Relaxed structures from a DFT study of interstitial H in amorphous In-Ga-Zn oxide (In:Ga:Zn = 2:1:1)

They can include metastable forms and reference structures, such as a clean host or a free molecule. Learned potentials proposed many of the starting structures, and made any amorphous part.

A periodic cell (Ga18HIn36O99Zn18, charge -1), relaxed in HSE06:
172
Lattice="13.1053 0 0 0 13.1053 0 0 0 13.1053" pbc="T T T"
O 11.027 2.921 0.078
O 4.802 11.632 0.144
O 2.215 2.067 0.195
O 2.174 5.41 0.279
O 12.453 0.797 0.449
O 8.88 4.43 0.439
Zn 11.963 11.858 0.428
O 6.567 0.594 0.471
O 10.59 6.841 0.49
In 2.865 11.004 0.498
Ga 1.153 0.617 0.623
In 8.58 13.038 0.581
Ga 8.924 9.76 0.775
In 4.214 5.546 0.946
In 7.837 6.197 0.944
In 10.874 4.828 1.014
In 5.892 2.456 1.12
O 7.751 8.323 1.102
O 1.844 9.331 1.219
In 0.95 6.833 1.322
O 10.342 12.389 1.421
O 4.893 8.815 1.551
In 11.026 1.47 1.898
O 12.636 5.451 1.931
O 8.926 1.482 1.996
O 6.06 5.768 1.97
In 5.419 12.23 2.043
O 12.639 11.198 2.074
In 2.645 2.527 2.241
O 4.482 1.334 2.288
Ga 0.427 9.698 2.343
O 1.666 0.311 2.379
O 12.664 8.121 2.399
O 9.814 9.653 2.427
O 7 10.864 2.444
O 2.675 6.978 2.53
In 10.624 7.716 2.543
O 3.589 11.17 2.522
O 3.825 4.22 2.637
O 0.598 2.781 2.7
O 6.985 3.141 2.702
O 10.875 3.465 2.749
O 9.213 6.008 2.817
In 6.551 8.858 2.817
In 3.252 8.96 2.878
In 10.877 11.395 3.224
In 8.934 3.801 3.256
Zn 7.714 1.329 3.506
In 12.707 4.292 3.636
O 6.313 0.109 3.716
O 11.615 0.546 3.715
Zn 2.321 12.011 3.724
In 5.794 4.471 3.808
Zn 3.059 5.631 3.808
O 1.495 9.839 3.913
In 0.492 1.127 4.035
Zn 7.598 11.639 4.149
Ga 4.649 1.215 4.199
O 4.722 9.047 4.337
O 2.728 2.045 4.371
O 6.935 7.647 4.43
O 9.403 12 4.533
O 10.303 7.863 4.69
O 8.91 2.109 4.829
O 7.787 4.65 4.894
O 4.681 5.819 4.856
O 3.951 12.715 4.882
In 8.605 6.605 4.964
O 11.956 10.446 4.98
Zn 10.159 0.606 5.116
O 5.424 2.644 5.069
O 1.703 5.026 5.065
O 11.514 5.056 5.094
O 1.135 12.621 5.227
Ga 0.355 9.356 5.302
Zn 4.753 10.818 5.336
Ga 5.153 7.523 5.364
O 0.204 2.769 5.475
O 6.64 10.696 5.525
Ga 2.031 3.241 5.589
O 0.344 7.514 5.566
Zn 10.415 9.561 5.746
In 11.526 6.839 6.247
O 3.123 7.67 6.173
Ga 1.769 6.46 6.319
In 8.148 3.222 6.473
In 11.968 3.823 6.717
In 2.913 12.808 6.724
O 11.049 0.143 6.821
O 3.556 10.848 6.82
In 12.865 12.087 6.789
O 9.509 6.384 6.91
O 0.778 10.15 6.938
Zn 4.923 2.463 6.97
O 5.829 7.373 7.041
O 2.932 2.879 7.086
O 9.235 10.134 7.127
Ga 7.468 10.703 7.098
O 10.06 3.23 7.294
O 11.269 8.593 7.371
In 2.571 9.159 7.503
O 6.845 2.103 7.656
O 7.919 12.377 7.692
O 1.203 0.264 7.789
O 12.347 5.588 7.751
O 4.518 0.573 7.887
O 2.042 5.377 7.938
Zn 5.808 5.703 7.911
O 7.537 4.713 8.028
Zn 10.789 1.661 8.112
Zn 6.458 0.3 8.303
O 0.987 7.833 8.341
In 9.936 11.989 8.287
O 12.523 2.683 8.444
O 4.928 4.03 8.413
Ga 9.039 5.651 8.541
Zn 5.474 8.518 8.527
O 6.839 9.831 8.569
O 11.971 11.321 8.583
Ga 3.066 3.942 8.679
In 9.642 8.748 8.749
In 12.677 9.317 8.77
Ga 0.608 6.126 8.894
Ga 0.822 1.612 8.977
Zn 6.646 3.326 9.204
O 3.771 9.16 9.167
O 8.359 7.264 9.339
O 9.939 0.675 9.486
Zn 3.507 0.638 9.56
O 2.363 2.414 9.653
O 5.516 6.753 9.728
O 9.282 10.6 9.861
O 9.875 4.934 10.018
O 2.595 12.043 9.952
O 11.262 8.352 10.095
Ga 3.668 10.61 10.246
In 11.646 3.816 10.271
O 0.065 5.297 10.438
In 7.269 10.771 10.408
O 7.18 13.058 10.383
O 0.205 0.794 10.49
O 0.781 9.846 10.478
Ga 8.53 1.207 10.581
O 3.284 4.646 10.573
O 5.285 11.331 10.581
O 7.745 2.866 10.674
O 2.36 7.089 10.667
Ga 7.091 7.224 10.687
In 0.609 11.902 10.747
Ga 4.045 6.35 10.782
O 4.488 1.356 11.058
O 6.697 8.914 11.332
Zn 8.573 4.447 11.536
Ga 1.687 8.583 11.456
Zn 10.164 10.955 11.521
In 11.541 1.195 11.579
O 11.742 12.028 11.64
Zn 1.475 5.57 11.663
In 3.338 2.894 11.76
In 5.584 12.971 11.842
O 7.539 6.047 11.94
O 3.246 9.638 11.897
O 9.488 0.947 12.121
In 11.456 7.939 12.077
O 4.654 6.85 12.435
O 0.396 7.7 12.504
In 5.186 8.856 12.695
O 8.309 11.146 12.695
O 10.462 9.566 12.814
O 1.43 12.17 12.756
H 10.073 2.861 13.013
O 4.794 3.678 13.063

A periodic cell (Ga18In36O99Zn18), relaxed in r2SCAN:
171
Lattice="13.1053 0 0 0 13.1053 0 0 0 13.1053" pbc="T T T"
O 4.861 11.392 0.075
O 2.13 2.081 0.222
O 2.288 5.438 0.249
O 10.513 6.767 0.329
O 8.945 4.365 0.423
In 11.077 4.645 0.42
In 2.781 11.037 0.443
Zn 11.795 11.565 0.431
O 6.489 0.519 0.496
O 12.325 1.071 0.516
Ga 1.007 0.648 0.652
In 8.537 13.081 0.655
In 7.981 6.309 0.819
In 4.345 5.585 0.871
Ga 8.927 9.858 0.865
O 7.759 8.403 1.016
In 5.714 2.398 1.054
O 1.839 9.309 1.211
In 1.032 6.863 1.26
O 10.306 12.365 1.518
O 12.657 5.416 1.588
O 4.907 8.728 1.564
O 6.202 5.765 1.886
In 5.421 12.171 1.997
In 10.987 1.306 2.101
O 8.909 1.531 2.079
O 12.632 11.163 2.071
O 4.39 1.249 2.257
In 2.604 2.529 2.255
O 10.907 3.448 2.323
O 1.546 0.324 2.411
O 12.685 8.058 2.382
Ga 0.432 9.66 2.361
O 7.078 10.847 2.381
In 10.65 7.646 2.468
O 9.832 9.601 2.476
O 3.547 11.199 2.455
O 6.888 3.061 2.581
In 8.859 3.833 2.583
O 3.9 4.194 2.551
O 2.663 6.987 2.575
O 9.201 6.069 2.714
O 0.591 2.821 2.843
In 6.583 8.828 2.8
In 3.274 8.972 2.88
In 10.911 11.315 3.308
In 12.568 4.4 3.372
Zn 7.626 1.429 3.608
O 6.306 0.079 3.658
In 5.864 4.482 3.748
Zn 3.103 5.563 3.734
Zn 2.312 12.023 3.716
O 11.609 0.451 3.894
O 1.497 9.837 3.927
In 0.486 1.137 4.143
Zn 7.615 11.663 4.095
Ga 4.643 1.187 4.171
O 4.772 9.1 4.33
O 2.759 2.037 4.378
O 6.959 7.615 4.415
O 7.901 4.529 4.639
O 9.413 11.801 4.648
O 10.353 7.822 4.659
O 4.71 5.808 4.81
In 8.646 6.51 4.833
O 3.942 12.697 4.873
O 8.87 1.85 4.963
O 5.491 2.607 5.019
O 1.741 4.991 5.01
O 11.6 5.034 5.03
O 11.965 10.413 5.017
Zn 10.08 0.426 5.266
Ga 5.166 7.53 5.323
Ga 0.363 9.344 5.329
O 1.167 12.599 5.284
Zn 4.767 10.847 5.368
O 6.658 10.779 5.518
Ga 2.055 3.237 5.6
O 0.359 7.487 5.58
O 0.289 2.615 5.707
Zn 10.373 9.527 5.713
O 3.148 7.705 6.092
Ga 1.847 6.441 6.197
In 11.534 6.815 6.249
In 8.147 3.204 6.343
In 11.996 3.78 6.663
In 2.896 12.857 6.736
O 9.511 6.337 6.809
O 3.563 10.884 6.849
Zn 4.954 2.472 6.925
In 12.884 12.104 6.86
O 11.042 0.127 6.954
O 5.813 7.377 7.01
O 0.757 10.166 6.965
O 2.99 2.868 7.084
Ga 7.535 10.745 7.06
O 9.31 10.204 7.151
O 10.065 3.271 7.253
O 11.265 8.57 7.377
In 2.586 9.169 7.471
O 6.851 2.086 7.616
O 2.077 5.386 7.848
Zn 5.74 5.704 7.845
O 7.933 12.369 7.85
O 1.162 0.337 7.851
O 4.502 0.591 7.921
O 7.475 4.701 7.857
O 12.29 5.524 7.881
Zn 10.67 1.717 8.139
Zn 6.422 0.308 8.268
O 1.008 7.893 8.322
O 4.939 4.031 8.397
Ga 8.917 5.681 8.414
In 9.984 12.013 8.42
Zn 5.47 8.526 8.49
O 6.887 9.782 8.476
O 12.402 2.754 8.616
Ga 3.085 3.943 8.668
In 9.606 8.752 8.735
Ga 0.734 6.193 8.848
In 12.657 9.316 8.793
O 12.062 11.386 8.757
Ga 0.747 1.665 9.052
Zn 6.662 3.337 9.129
O 8.286 7.272 9.249
O 3.772 9.15 9.156
Zn 3.462 0.622 9.579
O 10.011 0.776 9.654
O 2.322 2.445 9.67
O 5.526 6.754 9.676
In 11.64 4.305 9.901
O 9.716 4.931 9.89
O 9.274 10.597 9.895
O 2.483 12.053 9.942
O 11.21 8.343 10.097
Ga 3.593 10.63 10.194
In 7.209 10.808 10.266
O 0.181 5.415 10.405
O 5.216 11.407 10.406
O 3.286 4.682 10.532
O 0.692 9.853 10.532
O 7.2 13.047 10.467
O 0.087 0.898 10.577
O 7.682 2.872 10.646
O 2.374 7.119 10.615
Ga 8.496 1.235 10.672
Ga 7.069 7.25 10.663
In 0.459 11.938 10.691
Ga 4.067 6.396 10.754
O 4.364 1.284 11.149
O 6.698 8.972 11.27
Ga 1.68 8.598 11.427
Zn 8.562 4.374 11.508
Zn 10.053 10.998 11.571
In 11.444 1.218 11.681
Zn 1.553 5.588 11.659
O 11.64 12.087 11.715
In 3.241 2.909 11.752
O 11.397 3.424 11.808
In 5.547 12.907 11.832
O 7.621 6.048 11.869
O 3.2 9.68 11.859
In 11.467 8.026 12.094
O 9.424 1.099 12.255
O 4.728 6.945 12.376
O 0.407 7.699 12.475
In 5.21 9.014 12.702
O 8.355 11.199 12.747
O 1.302 12.214 12.763
O 4.788 3.704 12.944
O 10.601 9.714 12.949
